Relaxed structures: Fd-3m C(100) on Fdd2 Au2O3(110)

10 cells of C(100) on 2 of Au2O3(110), with [021] along [001]; the film is strained by +4.5% and −3.3% in the plane and +0.1% along its normal. The learned potential PET-MAD placed the film on the substrate, for up to three pairs of terminations. DFT then relaxed up to 6 Å on each side of the interface, with the rest of the substrate held and the rest of the film rigid, and the same atoms of each slab alone.

The interface (Au48C160H20O72), relaxed in r2SCAN+rVV10:
300
Lattice="7.6936 0 0 0 8.315 0 0 0 53.76" pbc="T T F"
O 0.167 3.611 7.137
O 4.013 3.611 7.137
Au 0.316 5.36 8.036
Au 4.163 5.36 8.036
O 3.359 1.013 8.278
O 7.206 1.013 8.278
Au 2.754 2.865 8.456
Au 6.601 2.865 8.456
O 2.236 5.011 8.5
O 6.083 5.011 8.5
O 0.481 6.811 9.521
O 4.327 6.811 9.521
Au 0.859 0.483 9.643
Au 4.706 0.483 9.643
O 1.38 2.389 9.903
O 5.227 2.389 9.903
Au 1.891 5.619 10.458
Au 5.737 5.619 10.458
O 2.157 0.024 11.087
O 6.004 0.024 11.087
O 3.134 4.237 11.098
O 6.98 4.237 11.098
Au 1.898 2.879 11.813
Au 5.745 2.879 11.813
O 1.437 6.025 12.361
O 5.284 6.025 12.361
O 0.482 1.623 12.633
O 4.329 1.623 12.633
Au 0.94 7.958 12.574
Au 4.787 7.958 12.574
O 2.405 3.504 13.678
O 6.252 3.504 13.678
Au 2.864 5.484 13.738
Au 6.711 5.484 13.738
O 3.367 7.418 13.975
O 7.214 7.418 13.975
Au 3.825 2.235 14.483
Au 7.672 2.235 14.483
O 1.222 0.893 15.194
O 5.069 0.893 15.194
O 0.26 5.05 15.194
O 4.107 5.05 15.194
Au 3.825 7.865 15.905
Au 7.672 7.865 15.905
O 3.367 2.683 16.413
O 7.214 2.683 16.413
Au 2.864 4.617 16.65
Au 6.711 4.617 16.65
O 2.405 6.597 16.71
O 6.252 6.597 16.71
O 0.482 0.162 17.755
O 4.329 0.162 17.755
Au 0.94 2.143 17.815
Au 4.787 2.143 17.815
O 1.444 4.077 18.052
O 5.29 4.077 18.052
Au 1.902 7.209 18.56
Au 5.749 7.209 18.56
O 2.184 1.709 19.271
O 6.031 1.709 19.271
O 3.146 5.867 19.271
O 6.992 5.867 19.271
Au 1.902 4.524 19.982
Au 5.749 4.524 19.982
O 1.444 7.656 20.49
O 5.29 7.656 20.49
Au 0.94 1.275 20.727
Au 4.787 1.275 20.727
O 0.482 3.256 20.787
O 4.329 3.256 20.787
O 2.405 5.136 21.832
O 6.252 5.136 21.832
Au 2.864 7.116 21.891
Au 6.711 7.116 21.891
O 3.367 0.735 22.128
O 7.214 0.735 22.128
Au 3.825 3.868 22.636
Au 7.672 3.868 22.636
O 1.222 2.525 23.347
O 5.069 2.525 23.347
O 0.26 6.683 23.347
O 4.107 6.683 23.347
Au 3.825 1.183 24.058
Au 7.672 1.183 24.058
O 3.367 4.315 24.566
O 7.214 4.315 24.566
Au 2.864 6.249 24.803
Au 6.711 6.249 24.803
O 2.405 8.229 24.863
O 6.252 8.229 24.863
O 4.244 1.76 25.906
O 0.375 1.85 25.898
Au 0.941 3.821 25.949
Au 4.742 3.704 26.046
O 5.351 5.643 26.235
O 1.519 5.745 26.223
Au 5.701 0.548 26.723
Au 1.832 0.632 26.701
O 2.319 3.359 27.241
O 3.333 7.82 27.25
O 7.041 7.612 27.407
O 5.874 2.827 27.475
Au 2.317 6.321 28.021
Au 6.019 6.094 28.097
O 1.322 1.178 28.639
Au 1.41 3.162 28.937
O 4.763 4.74 28.998
O 1.173 5.098 29.08
Au 5.421 2.903 29.368
O 5.809 0.917 29.589
O 2.992 6.994 29.709
O 6.652 6.493 29.903
Au 0.014 0.961 30.42
Au 5.14 5.593 30.949
Au 1.353 6.864 30.927
Au 4.3 8.245 30.88
O 1.872 1.724 31.126
O 5.477 2.955 31.602
O 0.09 3.797 31.604
O 2.341 4.564 31.595
C 3.553 5.024 32.321
C 2.835 7.587 32.289
C 6.995 0.764 32.408
C 2.245 1.833 32.359
C 6.688 3.427 32.438
C 1.259 4.217 32.439
C 5.468 0.268 32.5
C 4.343 2.582 32.496
C 6.248 6.069 32.537
C 0.102 6.578 32.481
C 2.466 0.502 33.173
C 3.203 6.333 33.17
C 4.783 1.377 33.327
C 7.015 2.145 33.261
C 1.692 2.991 33.26
C 3.973 3.843 33.264
C 6.308 4.691 33.316
C 0.834 5.464 33.303
C 5.577 7.214 33.324
C 0.036 7.951 33.263
C 1.264 0.088 34.084
C 0.522 2.539 34.138
C 2.039 5.926 34.121
C 4.365 6.758 34.117
C 3.606 0.907 34.152
C 5.898 1.8 34.236
C 2.825 3.431 34.176
C 5.124 4.286 34.168
C 7.446 5.029 34.243
C 6.665 7.597 34.272
C 0.899 1.323 35.024
C 3.205 2.17 35.049
C 2.436 4.674 35.044
C 4.74 5.516 35.042
C 1.663 7.163 35.015
C 3.971 7.992 35.035
C 6.285 0.526 35.105
C 5.514 3.029 35.077
C 0.133 3.806 35.075
C 7.055 6.324 35.102
C 2.05 1.75 35.936
C 3.587 5.095 35.94
C 2.816 7.58 35.929
C 5.121 0.099 35.958
C 7.445 0.929 35.958
C 4.356 2.594 35.953
C 6.669 3.418 35.965
C 1.287 4.245 35.95
C 5.892 5.918 35.96
C 0.521 6.747 35.952
C 2.436 0.512 36.837
C 4.744 1.343 36.837
C 7.052 2.175 36.837
C 1.666 3.006 36.837
C 3.975 3.838 36.837
C 6.283 4.669 36.837
C 0.897 5.501 36.837
C 3.205 6.332 36.837
C 5.513 7.164 36.837
C 0.128 7.995 36.837
C 1.282 0.096 37.728
C 3.59 0.928 37.728
C 5.898 1.759 37.728
C 0.512 2.591 37.728
C 2.821 3.422 37.728
C 5.129 4.254 37.728
C 7.437 5.085 37.728
C 2.051 5.917 37.728
C 4.359 6.748 37.728
C 6.667 7.58 37.728
C 6.283 0.512 38.618
C 0.897 1.343 38.618
C 3.205 2.175 38.618
C 5.513 3.006 38.618
C 0.128 3.838 38.618
C 2.436 4.669 38.618
C 4.744 5.501 38.618
C 7.052 6.332 38.618
C 1.666 7.164 38.618
C 3.975 7.995 38.618
C 5.129 0.096 39.51
C 7.437 0.928 39.51
C 2.051 1.759 39.51
C 4.359 2.591 39.51
C 6.667 3.422 39.51
C 1.282 4.254 39.51
C 3.59 5.085 39.51
C 5.898 5.917 39.51
C 0.512 6.748 39.51
C 2.821 7.58 39.51
C 2.436 0.512 40.4
C 4.744 1.343 40.4
C 7.052 2.175 40.4
C 1.666 3.006 40.4
C 3.975 3.838 40.4
C 6.283 4.669 40.4
C 0.897 5.501 40.4
C 3.205 6.332 40.4
C 5.513 7.164 40.4
C 0.128 7.995 40.4
C 1.282 0.096 41.291
C 3.59 0.928 41.291
C 5.898 1.759 41.291
C 0.512 2.591 41.291
C 2.821 3.422 41.291
C 5.129 4.254 41.291
C 7.437 5.085 41.291
C 2.051 5.917 41.291
C 4.359 6.748 41.291
C 6.667 7.58 41.291
C 6.283 0.512 42.176
C 0.898 1.343 42.176
C 3.206 2.175 42.176
C 5.514 3.006 42.176
C 0.128 3.838 42.176
C 2.436 4.669 42.176
C 4.745 5.501 42.176
C 7.053 6.332 42.176
C 1.667 7.164 42.176
C 3.975 7.995 42.176
C 5.129 0.096 43.066
C 7.437 0.928 43.066
C 2.051 1.759 43.066
C 4.36 2.591 43.066
C 6.668 3.422 43.066
C 1.282 4.254 43.066
C 3.59 5.085 43.066
C 5.898 5.917 43.066
C 0.513 6.748 43.066
C 2.821 7.58 43.066
C 2.438 0.512 43.949
C 4.746 1.344 43.949
C 7.054 2.175 43.949
C 1.669 3.007 43.949
C 3.977 3.838 43.949
C 6.285 4.67 43.949
C 0.899 5.501 43.949
C 3.208 6.333 43.949
C 5.516 7.164 43.949
C 0.13 7.996 43.949
C 1.284 0.103 44.851
C 3.592 0.934 44.851
C 5.9 1.766 44.851
C 0.514 2.597 44.851
C 2.822 3.429 44.851
C 5.13 4.26 44.851
C 7.438 5.092 44.851
C 2.053 5.923 44.851
C 4.361 6.755 44.851
C 6.669 7.586 44.851
C 6.155 0.468 45.679
C 0.769 1.299 45.679
C 3.077 2.131 45.679
C 5.385 2.962 45.679
C 0 3.794 45.679
C 2.308 4.625 45.679
C 4.616 5.457 45.679
C 6.924 6.288 45.679
C 1.538 7.12 45.679
C 3.847 7.951 45.679
H 5.164 0.227 45.896
H 7.472 1.059 45.896
H 2.086 1.89 45.896
H 4.394 2.721 45.896
H 6.702 3.553 45.896
H 1.317 4.385 45.896
H 3.625 5.216 45.896
H 5.933 6.048 45.896
H 0.547 6.879 45.896
H 2.856 7.71 45.896
H 6.49 0.514 46.721
H 1.105 1.346 46.721
H 3.413 2.177 46.721
H 5.721 3.009 46.721
H 0.336 3.84 46.721
H 2.644 4.672 46.721
H 4.952 5.503 46.721
H 7.26 6.335 46.721
H 1.874 7.166 46.721
H 4.182 7.998 46.721

The strained slab of Fd-3m C(100) alone (C160H20), relaxed in r2SCAN+rVV10:
180
Lattice="7.6936 0 0 0 8.315 0 0 0 28" pbc="T T F"
C 5.361 0.529 6.929
C 6.665 0.981 6.931
C 2.281 2.194 6.928
C 3.588 2.639 6.926
C 6.9 3.855 6.928
C 0.51 4.304 6.929
C 3.821 5.517 6.927
C 5.125 5.965 6.927
C 0.744 7.182 6.928
C 2.048 7.631 6.928
C 2.163 0.755 7.58
C 4.474 1.584 7.604
C 6.777 2.419 7.586
C 1.395 3.248 7.607
C 3.702 4.078 7.58
C 6.009 4.907 7.606
C 0.626 5.744 7.581
C 2.934 6.574 7.605
C 5.242 7.404 7.581
C 7.549 8.235 7.604
C 0.983 0.424 8.528
C 3.346 1.08 8.528
C 5.598 2.087 8.535
C 0.267 2.745 8.534
C 2.524 3.751 8.532
C 4.878 4.408 8.532
C 7.14 5.412 8.527
C 1.806 6.071 8.531
C 4.063 7.075 8.532
C 6.421 7.731 8.53
C 6.012 0.75 9.411
C 0.625 1.582 9.445
C 2.93 2.413 9.408
C 5.238 3.249 9.447
C 7.547 4.081 9.412
C 2.162 4.91 9.446
C 4.475 5.742 9.413
C 6.781 6.571 9.442
C 1.394 7.406 9.411
C 3.702 8.236 9.445
C 4.862 0.339 10.319
C 7.159 1.165 10.321
C 1.783 2.002 10.32
C 4.077 2.827 10.319
C 6.399 3.666 10.32
C 1.003 4.492 10.32
C 3.324 5.328 10.318
C 5.624 6.155 10.321
C 0.245 6.989 10.319
C 2.543 7.816 10.321
C 2.163 0.752 11.208
C 4.471 1.583 11.208
C 6.779 2.415 11.208
C 1.394 3.246 11.208
C 3.702 4.078 11.208
C 6.01 4.909 11.208
C 0.624 5.741 11.208
C 2.933 6.572 11.208
C 5.241 7.404 11.208
C 7.549 8.235 11.208
C 1.009 0.336 12.099
C 3.317 1.168 12.099
C 5.625 1.999 12.099
C 0.24 2.831 12.099
C 2.548 3.662 12.099
C 4.856 4.494 12.099
C 7.164 5.325 12.099
C 1.779 6.157 12.099
C 4.087 6.988 12.099
C 6.395 7.82 12.099
C 6.01 0.752 12.989
C 0.624 1.583 12.989
C 2.933 2.415 12.989
C 5.241 3.246 12.989
C 7.549 4.078 12.989
C 2.163 4.909 12.989
C 4.471 5.741 12.989
C 6.779 6.572 12.989
C 1.394 7.404 12.989
C 3.702 8.235 12.989
C 4.856 0.336 13.88
C 7.164 1.168 13.88
C 1.779 1.999 13.88
C 4.087 2.831 13.88
C 6.395 3.662 13.88
C 1.009 4.494 13.88
C 3.317 5.325 13.88
C 5.625 6.157 13.88
C 0.24 6.988 13.88
C 2.548 7.82 13.88
C 2.163 0.752 14.771
C 4.471 1.583 14.771
C 6.779 2.415 14.771
C 1.394 3.246 14.771
C 3.702 4.078 14.771
C 6.01 4.909 14.771
C 0.624 5.741 14.771
C 2.933 6.572 14.771
C 5.241 7.404 14.771
C 7.549 8.235 14.771
C 1.009 0.336 15.662
C 3.317 1.168 15.662
C 5.625 1.999 15.662
C 0.24 2.831 15.662
C 2.548 3.662 15.662
C 4.856 4.494 15.662
C 7.164 5.325 15.662
C 1.779 6.157 15.662
C 4.087 6.988 15.662
C 6.395 7.82 15.662
C 6.011 0.752 16.547
C 0.625 1.583 16.547
C 2.933 2.415 16.547
C 5.241 3.246 16.547
C 7.549 4.078 16.547
C 2.164 4.909 16.547
C 4.472 5.741 16.547
C 6.78 6.572 16.547
C 1.394 7.404 16.547
C 3.703 8.235 16.547
C 4.856 0.336 17.437
C 7.164 1.168 17.437
C 1.779 1.999 17.437
C 4.087 2.831 17.437
C 6.395 3.662 17.437
C 1.01 4.494 17.437
C 3.318 5.325 17.437
C 5.626 6.157 17.437
C 0.24 6.988 17.437
C 2.548 7.82 17.437
C 2.166 0.753 18.32
C 4.474 1.584 18.32
C 6.782 2.416 18.32
C 1.396 3.247 18.32
C 3.704 4.079 18.32
C 6.012 4.91 18.32
C 0.627 5.742 18.32
C 2.935 6.573 18.32
C 5.243 7.405 18.32
C 7.551 8.236 18.32
C 1.011 0.343 19.221
C 3.319 1.174 19.221
C 5.627 2.006 19.221
C 0.242 2.837 19.221
C 2.55 3.669 19.221
C 4.858 4.5 19.221
C 7.166 5.332 19.221
C 1.78 6.163 19.221
C 4.088 6.995 19.221
C 6.396 7.826 19.221
C 5.882 0.708 20.05
C 0.497 1.539 20.05
C 2.804 2.371 20.05
C 5.113 3.202 20.05
C 7.421 4.034 20.05
C 2.035 4.865 20.05
C 4.343 5.697 20.05
C 6.651 6.528 20.05
C 1.266 7.36 20.05
C 3.574 8.191 20.05
H 4.891 0.467 20.267
H 7.199 1.299 20.267
H 1.814 2.13 20.267
H 4.122 2.962 20.267
H 6.43 3.793 20.267
H 1.044 4.625 20.267
H 3.352 5.456 20.267
H 5.66 6.288 20.267
H 0.275 7.119 20.267
H 2.583 7.951 20.267
H 6.218 0.755 21.092
H 0.832 1.586 21.092
H 3.14 2.418 21.092
H 5.449 3.249 21.092
H 0.063 4.08 21.092
H 2.371 4.912 21.092
H 4.679 5.744 21.092
H 6.987 6.575 21.092
H 1.602 7.407 21.092
H 3.91 8.238 21.092
